Relaxed structures from a DFT study of an N vacancy near the interface of SiO2 on the polar faces of GaN

They can include metastable forms and reference structures, such as a clean host or a free molecule. Learned potentials proposed many of the starting structures, and made any amorphous part.

A periodic cell (Ga79H6N74O73Si33, charge -1), relaxed in HSE06:
265
Lattice="11.4786 0 0 -0.4415 11.4701 0 0.483 -0.349 25.1699" pbc="T T T"
N 8.496 7.263 0.479
N 2.339 8.864 0.457
N 9.432 4.187 0.653
N 6.294 4.904 0.738
N 3.269 5.742 0.741
N 0.153 6.498 0.719
N 5.436 8.02 0.722
N 4.617 11.134 0.65
N 10.742 9.599 0.827
N 1.923 0.482 0.87
N 10.332 1.214 0.912
N 7.204 1.963 0.938
N 1.049 3.478 0.854
N 7.734 10.384 0.86
N 4.167 2.743 1.009
Ga 8.078 5.468 1.198
Ga 10.292 7.765 1.249
Ga 1.918 7.072 1.282
Ga 7.218 8.573 1.344
Ga 4.105 9.36 1.261
Ga 1.062 10.107 1.335
Ga 6.778 0.151 1.433
Ga 3.75 0.91 1.399
Ga 8.993 2.46 1.442
Ga 11.157 4.753 1.356
Ga 5.05 6.202 1.421
Ga 0.584 1.721 1.514
Ga 2.799 4.003 1.457
Ga 9.475 10.912 1.505
Ga 5.92 3.254 1.606
N 8.196 5.555 3.124
N 10.301 7.814 3.227
N 11.193 4.735 3.304
N 1.935 7.053 3.254
N 7.198 8.562 3.286
N 4.12 9.315 3.255
N 1.05 10.086 3.29
N 6.759 0.164 3.385
N 3.702 0.908 3.364
N 0.59 1.685 3.429
N 8.955 2.457 3.389
N 2.786 3.98 3.38
N 5.047 6.231 3.361
N 9.425 10.862 3.423
N 5.9 3.289 3.517
Ga 9.414 4.264 3.927
Ga 0.146 6.537 3.898
Ga 8.551 7.299 3.9
Ga 2.368 8.819 3.947
Ga 1.926 0.393 3.982
Ga 10.285 1.19 4.032
Ga 4.112 2.708 4.042
Ga 1.02 3.482 4.006
Ga 3.253 5.767 3.967
Ga 5.437 8.019 3.973
Ga 10.762 9.565 3.952
Ga 7.636 10.339 3.989
Ga 4.556 11.082 3.992
Ga 7.183 1.962 4.064
Ga 6.53 5.095 4.114
N 1.862 0.367 5.929
N 0.96 3.449 5.932
N 9.389 4.24 5.875
N 3.15 5.74 5.894
N 0.11 6.53 5.869
N 8.53 7.342 5.858
N 5.413 7.908 5.941
N 2.343 8.82 5.905
N 10.738 9.571 5.902
N 7.591 10.342 5.939
N 10.239 1.166 5.974
N 7.08 2.023 5.995
N 3.993 2.639 5.971
N 4.531 11.047 5.95
Ga 7.943 5.508 6.294
Ga 8.887 2.48 6.527
Ga 11.127 4.739 6.518
Ga 1.886 7.032 6.505
Ga 10.262 7.799 6.525
Ga 9.384 10.816 6.539
Ga 6.718 0.182 6.574
Ga 3.623 0.855 6.567
Ga 0.557 1.664 6.56
Ga 5.677 3.413 6.644
Ga 2.704 3.972 6.563
Ga 4.956 5.983 6.643
Ga 7.157 8.527 6.555
Ga 4.124 9.236 6.584
Ga 1.002 10.071 6.576
N 7.944 5.488 8.412
N 1.894 7.029 8.438
N 6.733 0.124 8.531
N 3.603 0.877 8.522
N 0.57 1.651 8.52
N 8.884 2.441 8.456
N 2.672 3.993 8.513
N 11.098 4.707 8.464
N 10.227 7.783 8.482
N 7.161 8.545 8.524
N 9.402 10.797 8.491
N 5.792 3.186 8.594
N 4.933 6.263 8.613
N 4.098 9.297 8.562
N 0.984 10.07 8.553
Ga 10.228 1.165 8.997
Ga 0.123 6.508 8.983
Ga 7.131 1.93 9.13
Ga 3.993 2.704 9.087
Ga 9.298 4.234 9.053
Ga 8.457 7.237 9.124
Ga 2.303 8.776 9.139
Ga 7.64 10.321 9.148
Ga 4.515 11.115 9.119
Ga 1.866 0.374 9.22
Ga 0.926 3.446 9.175
Ga 6.224 4.966 9.236
Ga 3.165 5.753 9.205
Ga 5.43 8.007 9.204
Ga 10.71 9.527 9.191
N 10.193 1.169 10.876
N 0.185 6.508 10.851
N 3.928 2.741 10.974
N 9.299 4.204 11.012
N 7.094 1.936 11.086
N 3.173 5.743 11.135
N 8.464 7.243 11.134
N 2.336 8.783 11.09
N 7.705 10.351 11.101
N 4.498 11.134 11.11
N 0.844 3.413 11.199
N 5.451 8.04 11.239
N 10.753 9.471 11.239
N 1.886 0.386 11.278
N 6.179 4.94 11.264
Ga 4.092 9.323 11.461
Ga 8.887 2.412 11.632
Ga 11.047 4.827 11.559
Ga 10.299 7.582 11.618
Ga 6.765 0.142 11.685
Ga 3.703 1.022 11.724
Ga 0.393 1.558 11.682
Ga 5.682 3.102 11.706
Ga 9.501 10.894 11.65
Ga 2.654 3.977 11.806
Ga 7.979 5.433 11.757
Ga 1.843 6.988 11.786
Ga 7.241 8.602 11.862
Ga 1.059 10.017 11.91
Ga 4.877 6.251 11.953
O 10.594 6.013 13.029
O 10.939 0.326 13.161
O 4.861 2.046 13.213
H 2.623 3.888 13.337
H 1.604 6.958 13.299
O 6.631 -0.162 13.432
O 8.955 2.02 13.408
O 8.166 5.278 13.551
O 7.403 8.949 13.657
O 1.475 9.778 13.658
O 4.767 6.366 13.788
Si 9.815 0.939 14.223
Si 9.585 5.562 14.225
Si 7.068 10.363 14.377
O 8.485 11.138 14.721
Si 4.945 2.415 14.807
O 6.044 3.625 14.889
O 3.137 8.062 14.924
Si 2.377 9.486 14.94
O 10.134 4.256 14.979
O 3.548 10.618 14.97
Si 3.91 6.658 15.119
O 3.501 2.905 15.345
O 2.797 5.474 15.328
O 9.598 6.818 15.251
O 10.574 1.678 15.447
O 5.414 1.188 15.739
O 0.97 3.488 15.697
O 6.11 10.24 15.696
Si 10.881 3.196 15.93
Si 2.48 4.011 15.932
O 7.353 5.836 16.03
Si 4.743 11.068 15.97
Si 6.767 4.307 16.165
O 1.523 9.567 16.297
Si 8.509 6.933 16.422
O 4.769 6.765 16.536
O 7.899 3.298 16.707
O 8.189 8.511 16.657
O 10.497 9.861 16.852
O 5.624 4.433 17.311
O 10.342 3.328 17.471
O 2.618 4.104 17.518
Si 0.489 9.582 17.505
Si 9.019 9.643 17.482
O 4.253 10.79 17.486
O 8.11 10.967 17.677
O 9.108 6.452 17.845
Si 5.266 5.925 17.851
Si 8.814 3.197 18.045
O 0.529 8.156 18.294
O 0.906 10.784 18.526
O 6.599 6.422 18.68
O 8.558 1.815 18.82
Si 2.749 4.85 18.921
O 4.063 5.804 18.918
Si 4.884 -0.193 19.016
Si 8.011 0.309 18.986
Si 8.134 5.965 19.049
O 9.378 9.199 19.002
O 8.359 4.358 19.09
O 6.426 0.253 19.152
O 1.461 5.787 19.205
O 4.005 1.147 19.269
Si 0.997 7.289 19.586
O 2.912 3.638 19.956
O 4.027 10.039 20.001
Si 1.205 -0.154 20.056
O 2.279 8.031 20.223
O 1.67 1.379 20.283
Si 3.146 2.082 20.287
Si 9.441 10.109 20.348
O 8.161 11.083 20.329
O 8.608 6.63 20.431
O 10.702 11.106 20.469
O 11.236 7.133 20.636
Si 2.878 9.355 20.936
O 1.678 10.432 21.041
Si 9.774 7.369 21.28
O 9.496 8.955 21.456
O 3.986 2.175 21.657
O 5.351 0.037 22.384
O 3.267 8.904 22.447
Si 4.85 1.488 22.821
O 9.649 6.782 22.802
O 4.968 4.509 23.501
O 11.08 4.646 23.501
O 1.173 7.659 23.527
O 5.722 8.981 23.472
O 6.064 2.257 23.568
O 9.864 2.253 23.551
O 8.392 4.397 23.615
O 2.374 5.046 23.587
O 1.157 1.171 23.747
O 6.999 6.6 23.668
O 7.798 -0.207 23.836
O 4.295 6.928 23.833
Si 2.351 8.699 23.795
O 8.319 8.692 23.803
Ga 5.617 10.723 23.837
O 9.921 10.678 23.841
Ga 0.811 5.907 23.938
Si 8.545 7.115 23.933
O 1.743 10.214 23.881
O 3.721 1.089 23.977
Si 9.837 3.781 24.009
Ga 6.637 4.009 23.98
Ga 10.888 0.912 24.114
Si 3.821 5.391 24.118
Si 5.755 7.572 24.128
Si 2.359 0.291 24.287
Si 8.455 10.209 24.266
H 1.551 3.067 25.003
H 11.169 9.379 24.983
H 7.622 1.587 25.086
H 4.753 2.403 25.167

A periodic cell (Ga79H6N74O73Si33, charge -1), relaxed in HSE06:
265
Lattice="11.4786 0 0 -0.4415 11.4701 0 0.483 -0.349 25.1699" pbc="T T T"
N 2.285 8.905 0.436
N 8.439 7.248 0.525
N 4.588 11.178 0.608
N 9.356 4.238 0.724
N 6.224 4.943 0.735
N 3.185 5.779 0.67
N 0.095 6.525 0.723
N 5.403 8.098 0.652
N 10.699 9.607 0.847
N 1.89 0.512 0.87
N 10.306 1.236 0.926
N 7.177 1.996 0.939
N 1 3.514 0.859
N 7.713 10.411 0.857
N 4.131 2.781 0.992
Ga 4.06 9.413 1.212
Ga 7.978 5.48 1.313
Ga 4.961 6.281 1.304
Ga 1.86 7.111 1.256
Ga 10.232 7.777 1.281
Ga 7.188 8.6 1.332
Ga 1.018 10.141 1.339
Ga 6.751 0.175 1.405
Ga 3.724 0.949 1.38
Ga 2.763 4.042 1.43
Ga 11.108 4.783 1.378
Ga 0.557 1.752 1.521
Ga 8.969 2.48 1.463
Ga 9.447 10.935 1.514
Ga 5.884 3.284 1.6
N 4.892 6.389 3.189
N 1.857 7.107 3.228
N 4.071 9.4 3.2
N 11.137 4.758 3.328
N 8.002 5.516 3.302
N 10.218 7.804 3.265
N 7.188 8.575 3.276
N 1.012 10.123 3.295
N 6.758 0.173 3.358
N 3.693 0.966 3.357
N 0.589 1.718 3.434
N 8.963 2.467 3.403
N 2.771 4.021 3.362
N 9.419 10.881 3.43
N 5.899 3.309 3.512
Ga 3.185 5.834 3.904
Ga 0.101 6.558 3.908
Ga 5.392 8.123 3.885
Ga 2.344 8.862 3.919
Ga 1.929 0.428 3.979
Ga 10.298 1.201 4.043
Ga 7.201 1.958 4.043
Ga 4.127 2.76 4.046
Ga 1.01 3.516 4.006
Ga 9.357 4.272 3.986
Ga 8.47 7.263 3.978
Ga 10.733 9.565 3.961
Ga 7.637 10.347 3.983
Ga 4.551 11.138 3.969
Ga 6.178 5.197 4.119
N 3.205 5.807 5.845
N 1.955 0.413 5.931
N 1.069 3.471 5.938
N 9.468 4.198 5.918
N 0.135 6.537 5.874
N 8.458 7.15 5.94
N 5.427 8.135 5.851
N 2.362 8.856 5.876
N 10.755 9.534 5.911
N 7.677 10.287 5.933
N 4.575 11.121 5.927
N 10.351 1.143 5.987
N 7.267 1.848 5.96
N 4.238 2.783 5.991
Ga 5.08 6.243 6.277
Ga 3.733 0.965 6.545
Ga 2.84 4.029 6.525
Ga 11.2 4.74 6.521
Ga 1.916 7.067 6.485
Ga 10.237 7.746 6.537
Ga 6.801 0.1 6.57
Ga 0.644 1.687 6.572
Ga 9.009 2.425 6.556
Ga 6.151 3.327 6.641
Ga 7.204 8.503 6.556
Ga 4.121 9.341 6.558
Ga 1.034 10.097 6.555
Ga 9.442 10.809 6.556
Ga 7.968 5.247 6.659
N 5.079 6.234 8.385
N 1.966 7.047 8.414
N 6.817 0.117 8.529
N 3.696 0.901 8.495
N 0.656 1.673 8.549
N 8.985 2.428 8.499
N 2.791 4.015 8.465
N 11.185 4.72 8.469
N 10.297 7.791 8.489
N 7.245 8.54 8.526
N 4.165 9.306 8.535
N 1.052 10.089 8.53
N 9.472 10.808 8.511
N 5.903 3.186 8.589
N 8.103 5.488 8.64
Ga 4.105 2.724 9.048
Ga 0.2 6.522 8.992
Ga 10.319 1.151 9.054
Ga 1.051 3.5 9.121
Ga 3.306 5.785 9.086
Ga 5.503 7.983 9.131
Ga 2.371 8.793 9.117
Ga 4.597 11.125 9.104
Ga 1.974 0.378 9.18
Ga 7.227 1.914 9.163
Ga 9.434 4.195 9.161
Ga 6.314 4.972 9.231
Ga 8.553 7.269 9.199
Ga 10.785 9.534 9.192
Ga 7.711 10.315 9.172
N 4.034 2.751 10.937
N 0.262 6.521 10.864
N 10.33 1.16 10.965
N 3.303 5.787 11.023
N 7.19 1.926 11.113
N 0.99 3.492 11.138
N 9.422 4.165 11.107
N 2.414 8.806 11.067
N 7.779 10.351 11.118
N 4.578 11.144 11.078
N 8.557 7.262 11.193
N 5.529 8.032 11.183
N 10.836 9.47 11.204
N 1.992 0.397 11.273
N 6.259 4.951 11.261
Ga 4.181 9.33 11.414
Ga 0.583 1.662 11.469
Ga 11.158 4.849 11.604
Ga 10.393 7.603 11.647
Ga 6.838 0.131 11.714
Ga 3.809 1.039 11.725
Ga 8.984 2.378 11.725
Ga 5.774 3.107 11.692
Ga 2.802 4.035 11.736
Ga 1.958 6.996 11.732
Ga 9.57 10.856 11.729
Ga 8.07 5.433 11.758
Ga 4.958 6.27 11.941
Ga 7.302 8.606 11.883
Ga 1.116 10.019 11.895
O 10.69 6 13.081
O 4.889 2.01 13.191
H 1.777 6.877 13.248
O 10.725 -0.052 13.344
H 2.787 4.006 13.268
O 6.117 11.199 13.426
O 8.907 1.865 13.457
O 8.223 5.277 13.551
O 1.434 9.671 13.637
O 7.4 8.914 13.688
O 4.759 6.387 13.771
Si 9.642 5.525 14.241
Si 9.718 0.771 14.321
Si 6.969 10.289 14.438
Si 4.941 2.37 14.793
O 6.044 3.575 14.884
Si 2.308 9.437 14.948
O 10.139 4.174 14.954
O 3.116 8.038 14.98
O 3.419 10.627 14.996
O 8.272 11.131 14.963
Si 3.899 6.631 15.114
O 3.491 2.867 15.306
O 2.793 5.431 15.3
O 9.632 6.751 15.302
O 10.563 1.584 15.453
O 5.387 1.133 15.723
O 0.965 3.416 15.675
O 5.94 10.108 15.694
Si 10.873 3.106 15.913
Si 2.467 3.968 15.907
O 7.357 5.77 16.034
Si 4.64 11.027 15.983
Si 6.762 4.247 16.171
O 1.416 9.509 16.281
Si 8.504 6.873 16.437
O 4.765 6.701 16.53
O 8.142 8.444 16.65
O 7.885 3.229 16.711
O 10.408 9.856 16.88
O 5.612 4.372 17.309
O 10.332 3.258 17.456
O 2.602 4.073 17.493
Si 0.409 9.576 17.507
Si 8.927 9.597 17.49
O 4.168 10.794 17.51
O 7.98 10.887 17.71
Si 5.25 5.863 17.851
O 9.091 6.412 17.871
Si 8.808 3.131 18.045
O 0.459 8.172 18.333
O 0.849 10.797 18.498
O 6.581 6.35 18.693
O 8.544 1.75 18.825
Si 2.702 4.83 18.895
O 4.04 5.752 18.911
Si 4.811 -0.186 19.036
Si 7.936 0.267 19.011
O 9.283 9.141 19.009
O 8.359 4.298 19.089
O 1.423 5.789 19.149
Si 8.119 5.904 19.064
O 6.349 0.271 19.18
O 3.925 1.149 19.284
Si 0.955 7.273 19.589
O 2.803 3.626 19.945
Si 1.125 -0.173 20.038
O 3.956 10.044 20.019
O 2.247 7.994 20.235
O 1.593 1.354 20.307
Si 3.059 2.079 20.297
Si 9.366 10.061 20.345
O 8.077 11.027 20.352
O 10.617 11.076 20.429
O 8.587 6.561 20.456
O 11.209 7.089 20.655
Si 2.806 9.343 20.935
O 1.577 10.387 21.017
Si 9.744 7.328 21.296
O 9.455 8.914 21.46
O 3.91 2.203 21.661
O 5.32 0.087 22.358
O 3.192 8.935 22.459
Si 4.799 1.525 22.813
O 9.631 6.766 22.831
O 5.721 9.017 23.361
O 4.913 4.542 23.47
O 2.314 5.13 23.497
O 1.079 7.708 23.545
O 6.012 2.298 23.561
O 9.777 2.275 23.643
O 8.347 4.445 23.639
O 11.044 4.631 23.564
O 6.965 6.619 23.645
O 7.785 -0.207 23.82
O 1.11 1.229 23.762
O 4.274 6.97 23.791
Si 2.262 8.746 23.796
O 8.323 8.679 23.845
Ga 5.598 10.749 23.789
O 9.902 10.697 23.838
Ga 0.746 5.943 23.937
O 1.657 10.261 23.873
O 3.679 1.108 23.971
Ga 6.583 4.054 23.973
Si 8.515 7.09 23.957
Ga 10.845 0.936 24.129
Si 9.772 3.814 24.072
Si 3.76 5.442 24.053
Si 5.731 7.628 24.063
Si 2.308 0.332 24.287
Si 8.44 10.212 24.264
H 1.481 3.098 25.009
H 11.126 9.371 25.002
H 7.617 1.632 25.086
H 4.735 2.443 25.151

A periodic cell (Ga79H6N74O73Si33, charge -2, net moment 1 μB), relaxed in HSE06:
265
Lattice="11.4786 0 0 -0.4415 11.4701 0 0.483 -0.349 25.1699" pbc="T T T"
N 2.337 8.862 0.446
N 8.496 7.263 0.472
N 9.432 4.185 0.643
N 4.617 11.133 0.64
N 6.295 4.902 0.728
N 3.269 5.74 0.73
N 0.152 6.496 0.71
N 5.436 8.018 0.711
N 1.049 3.477 0.846
N 10.741 9.597 0.818
N 7.734 10.384 0.849
N 1.922 0.481 0.86
N 10.332 1.212 0.903
N 7.205 1.962 0.928
N 4.168 2.741 0.999
Ga 8.079 5.466 1.197
Ga 10.293 7.763 1.249
Ga 1.918 7.068 1.279
Ga 7.218 8.572 1.341
Ga 4.104 9.358 1.257
Ga 1.061 10.106 1.331
Ga 6.778 0.151 1.43
Ga 3.749 0.909 1.395
Ga 8.993 2.459 1.439
Ga 11.156 4.75 1.355
Ga 5.05 6.2 1.418
Ga 0.584 1.719 1.512
Ga 2.799 4.001 1.453
Ga 9.474 10.91 1.501
Ga 5.921 3.253 1.602
N 8.199 5.553 3.116
N 1.934 7.049 3.243
N 10.301 7.811 3.22
N 4.12 9.312 3.241
N 11.193 4.732 3.298
N 7.2 8.559 3.277
N 1.049 10.084 3.28
N 6.76 0.161 3.374
N 3.702 0.906 3.353
N 0.59 1.682 3.422
N 8.955 2.455 3.38
N 2.786 3.977 3.371
N 5.048 6.226 3.351
N 9.425 10.859 3.415
N 5.9 3.286 3.509
Ga 9.413 4.262 3.929
Ga 0.146 6.534 3.901
Ga 8.55 7.295 3.902
Ga 2.367 8.816 3.942
Ga 1.927 0.389 3.982
Ga 10.285 1.187 4.031
Ga 4.113 2.705 4.043
Ga 1.021 3.479 4.006
Ga 3.254 5.764 3.966
Ga 5.437 8.015 3.969
Ga 10.763 9.563 3.952
Ga 7.636 10.336 3.989
Ga 4.556 11.08 3.988
Ga 7.183 1.959 4.064
Ga 6.532 5.092 4.124
N 1.863 0.362 5.921
N 0.96 3.445 5.926
N 9.392 4.235 5.871
N 3.147 5.737 5.886
N 0.109 6.526 5.863
N 8.529 7.338 5.853
N 5.414 7.904 5.924
N 2.342 8.815 5.888
N 10.739 9.566 5.894
N 7.591 10.338 5.93
N 4.531 11.044 5.933
N 10.24 1.162 5.966
N 7.081 2.018 5.987
N 3.992 2.634 5.965
Ga 7.947 5.505 6.305
Ga 8.886 2.475 6.529
Ga 11.129 4.735 6.522
Ga 1.887 7.031 6.511
Ga 10.261 7.796 6.529
Ga 9.383 10.811 6.54
Ga 6.714 0.175 6.577
Ga 3.626 0.847 6.572
Ga 0.559 1.658 6.563
Ga 5.676 3.413 6.645
Ga 2.705 3.968 6.566
Ga 4.952 5.99 6.649
Ga 7.151 8.522 6.561
Ga 4.123 9.232 6.581
Ga 1.007 10.063 6.579
N 7.944 5.484 8.405
N 1.897 7.029 8.433
N 6.73 0.118 8.52
N 3.606 0.865 8.516
N 0.568 1.646 8.514
N 8.884 2.438 8.451
N 2.673 3.986 8.508
N 11.1 4.705 8.461
N 10.227 7.778 8.478
N 7.154 8.541 8.517
N 4.099 9.289 8.522
N 0.99 10.061 8.541
N 9.405 10.793 8.484
N 5.791 3.185 8.588
N 4.932 6.266 8.604
Ga 10.226 1.159 8.998
Ga 0.13 6.509 8.988
Ga 7.126 1.922 9.129
Ga 3.994 2.692 9.088
Ga 9.298 4.23 9.057
Ga 8.449 7.238 9.126
Ga 7.636 10.316 9.143
Ga 4.511 11.077 9.148
Ga 1.867 0.362 9.215
Ga 0.927 3.44 9.177
Ga 6.217 4.969 9.241
Ga 3.168 5.751 9.205
Ga 5.407 8.024 9.246
Ga 2.333 8.778 9.171
Ga 10.72 9.524 9.189
N 10.191 1.163 10.876
N 0.186 6.499 10.853
N 3.925 2.732 10.973
N 9.302 4.201 11.012
N 7.101 1.937 11.077
N 3.177 5.733 11.13
N 8.472 7.239 11.132
N 2.348 8.776 11.079
N 7.704 10.348 11.089
N 4.507 11.123 11.087
N 0.844 3.404 11.195
N 5.46 8.025 11.212
N 10.754 9.472 11.229
N 1.88 0.374 11.264
N 6.18 4.932 11.264
Ga 8.886 2.406 11.633
Ga 11.052 4.822 11.561
Ga 10.304 7.587 11.599
Ga 9.495 10.884 11.644
Ga 6.743 0.132 11.66
Ga 3.712 0.987 11.675
Ga 0.396 1.545 11.677
Ga 5.682 3.094 11.706
Ga 2.659 3.973 11.804
Ga 7.979 5.432 11.755
Ga 1.86 7.007 11.775
Ga 7.216 8.597 11.844
Ga 4.884 6.277 11.94
Ga 4.09 9.318 11.876
Ga 1.086 9.988 11.898
O 10.611 5.989 13.042
O 10.934 0.325 13.162
O 4.881 2.078 13.217
H 2.608 3.884 13.336
H 1.623 6.93 13.29
O 6.697 -0.068 13.43
O 8.985 2.05 13.417
O 8.169 5.283 13.554
O 7.415 8.989 13.635
O 1.408 9.763 13.678
O 4.75 6.367 13.79
Si 9.822 0.947 14.226
Si 9.589 5.562 14.227
Si 7.075 10.397 14.359
Si 4.953 2.427 14.805
O 8.493 11.156 14.755
O 6.05 3.637 14.912
Si 2.359 9.491 14.929
O 10.118 4.27 15.023
O 3.111 8.063 14.99
O 3.505 10.648 15.001
Si 3.903 6.667 15.121
O 9.595 6.829 15.248
O 2.795 5.481 15.348
O 3.507 2.912 15.35
O 10.586 1.683 15.454
O 5.41 1.199 15.745
O 0.97 3.498 15.713
O 6.095 10.251 15.664
Si 10.883 3.199 15.942
Si 2.485 4.014 15.935
O 7.36 5.834 16.048
Si 4.733 11.078 15.959
Si 6.774 4.306 16.186
O 1.502 9.584 16.297
Si 8.513 6.939 16.424
O 4.778 6.757 16.54
O 7.904 3.293 16.728
O 8.179 8.513 16.667
O 10.478 9.881 16.87
O 5.639 4.431 17.341
O 10.351 3.317 17.492
O 2.63 4.095 17.525
Si 0.478 9.598 17.501
Si 8.999 9.651 17.489
O 4.283 10.795 17.492
O 8.081 10.968 17.697
Si 5.271 5.927 17.857
O 9.114 6.461 17.85
Si 8.822 3.197 18.061
O 0.515 8.173 18.301
O 0.9 10.796 18.528
O 6.603 6.43 18.693
O 8.564 1.819 18.846
Si 2.752 4.855 18.919
O 4.068 5.807 18.927
Si 4.883 -0.18 19.017
Si 8.002 0.317 19.009
O 9.358 9.204 19.01
O 8.369 4.365 19.102
Si 8.139 5.972 19.05
O 6.417 0.281 19.191
O 1.463 5.798 19.192
O 3.989 1.155 19.259
Si 0.996 7.297 19.578
O 2.9 3.648 19.966
O 4.019 10.053 20.003
Si 1.198 -0.148 20.057
O 2.28 8.037 20.216
O 1.665 1.384 20.293
Si 3.14 2.09 20.284
O 8.154 11.084 20.349
O 8.613 6.637 20.434
Si 9.437 10.113 20.353
O 10.694 11.115 20.47
O 11.242 7.131 20.637
Si 2.873 9.361 20.933
O 1.668 10.432 21.042
Si 9.781 7.371 21.281
O 9.51 8.958 21.46
O 3.993 2.175 21.647
O 5.348 0.033 22.382
O 3.264 8.905 22.442
Si 4.85 1.486 22.815
O 9.655 6.784 22.802
O 9.868 2.251 23.538
O 4.969 4.506 23.491
O 11.081 4.644 23.49
O 1.172 7.658 23.518
O 5.724 8.979 23.46
O 6.065 2.255 23.558
O 8.392 4.391 23.6
O 2.376 5.048 23.575
O 1.155 1.17 23.735
O 7.003 6.6 23.658
O 7.797 -0.21 23.822
O 4.299 6.925 23.821
Si 2.348 8.699 23.791
O 8.319 8.693 23.793
Ga 5.616 10.719 23.835
O 9.919 10.679 23.829
Ga 0.81 5.906 23.934
Si 8.547 7.117 23.93
O 1.74 10.215 23.872
O 3.716 1.092 23.966
Si 9.838 3.779 24.001
Ga 6.638 4.008 23.976
Ga 10.888 0.911 24.11
Si 3.823 5.39 24.111
Si 5.757 7.571 24.121
Si 2.357 0.291 24.28
Si 8.455 10.209 24.259
H 1.55 3.065 24.996
H 11.168 9.375 24.975
H 7.623 1.586 25.077
H 4.754 2.402 25.157
